Relaxed structures: P4/mcc TaTe4(100) on P42/mnm SnO2(110)

1 cell of TaTe4(100) on 2 of SnO2(110), with [010] along [001]; the film is strained by −2.1% and −2.2% in the plane and +0.8% along its normal. The learned potential PET-MAD placed the film on the substrate, for up to three pairs of terminations. DFT then relaxed up to 6 Å on each side of the interface, with the rest of the substrate held and the rest of the film rigid, and the same atoms of each slab alone.

The interface (48 O, 24 Sn, 4 Ta and 16 Te atoms), relaxed in r2SCAN+rVV10:
92
Lattice="6.4097 0 0 0 6.7203 0 0 0 46.08" pbc="T T F"
O 3.204 0 7.028
O 6.409 0 7.028
O 1.602 2.111 8.201
O 4.807 2.111 8.201
O 1.602 4.6 8.199
O 4.806 4.6 8.199
Sn 1.602 6.716 8.194
Sn 4.807 6.716 8.194
Sn 3.204 3.356 8.464
Sn 6.409 3.356 8.464
O 0.001 6.716 9.641
O 3.206 6.716 9.641
O -0.001 3.359 10.457
O 3.204 3.359 10.457
O 1.603 1.313 11.734
O 4.807 1.313 11.734
O 1.602 5.403 11.736
O 4.807 5.403 11.736
Sn 0 6.718 11.688
Sn 3.205 6.718 11.688
Sn 1.602 3.358 11.777
Sn 4.807 3.358 11.777
O 0 3.36 13.034
O 3.205 3.36 13.034
O 0 0 13.782
O 3.205 0 13.782
Sn 1.602 0 15.088
Sn 4.807 0 15.088
O 1.602 2.054 15.088
O 4.807 2.054 15.088
Sn 0 3.36 15.088
Sn 3.205 3.36 15.088
O 1.602 4.666 15.088
O 4.807 4.666 15.088
O 0 0 16.394
O 3.205 0 16.394
O 0 3.36 17.142
O 3.205 3.36 17.142
Sn 0 0 18.448
Sn 3.205 0 18.448
O 1.602 1.306 18.448
O 4.807 1.306 18.448
Sn 1.602 3.36 18.448
Sn 4.807 3.36 18.448
O 1.602 5.414 18.448
O 4.807 5.414 18.448
O 0 3.36 19.754
O 3.205 3.36 19.754
O 0 0 20.502
O 3.205 0 20.502
Sn 1.588 0.001 21.791
Sn 4.82 0.001 21.78
O 1.594 2.05 21.814
O 4.813 2.052 21.82
Sn 0 3.361 21.826
Sn 3.203 3.361 21.795
O 1.594 4.672 21.812
O 4.813 4.67 21.817
O 3.212 0.001 23.07
O 6.4 0.001 23.151
O 3.195 3.366 23.824
O 6.409 3.365 23.914
Sn 3.203 0.005 25.05
Sn 6.406 0.005 25.219
O 1.628 1.293 25.204
Sn 1.632 3.365 25.237
Sn 4.76 3.365 25.18
O 1.628 5.438 25.212
O 4.777 1.283 25.291
O 4.777 5.448 25.297
O 3.208 3.362 26.453
O 6.381 3.366 26.516
Te 0.844 0.022 28.144
Te 5.478 3.382 28.47
Te 4.398 0.023 29.382
Te 2.095 3.384 29.412
Ta 0.098 1.663 30.448
Ta 0.098 5.104 30.448
Te 2.259 0.024 31.329
Te 4.397 3.384 31.316
Te 5.572 0.024 32.62
Te 1.013 3.383 32.601
Te 1.12 0.023 34.792
Te 5.477 3.384 34.792
Te 4.364 0.026 36.014
Te 2.235 3.388 36.017
Ta 0.094 1.708 36.919
Ta 0.093 5.068 36.92
Te 2.173 0.025 38.03
Te 4.423 3.386 38.031
Te 5.857 0.025 39.143
Te 0.741 3.385 39.141

The strained slab of P4/mcc TaTe4(100) alone (4 Ta and 16 Te atoms), relaxed in r2SCAN+rVV10:
20
Lattice="6.4097 0 0 0 6.7203 0 0 0 24" pbc="T T F"
Te 0.745 0.032 6.502
Te 5.866 3.393 6.502
Te 4.431 0.033 7.637
Te 2.181 3.393 7.637
Ta 0.101 1.712 8.731
Ta 0.101 5.073 8.731
Te 2.244 0.033 9.65
Te 4.367 3.393 9.65
Te 5.544 0.032 10.882
Te 1.067 3.392 10.883
Te 1.126 0.023 13.044
Te 5.483 3.384 13.043
Te 4.37 0.026 14.266
Te 2.241 3.388 14.268
Ta 0.1 1.708 15.17
Ta 0.099 5.068 15.172
Te 2.179 0.025 16.282
Te 4.429 3.386 16.283
Te 5.863 0.025 17.395
Te 0.748 3.385 17.393
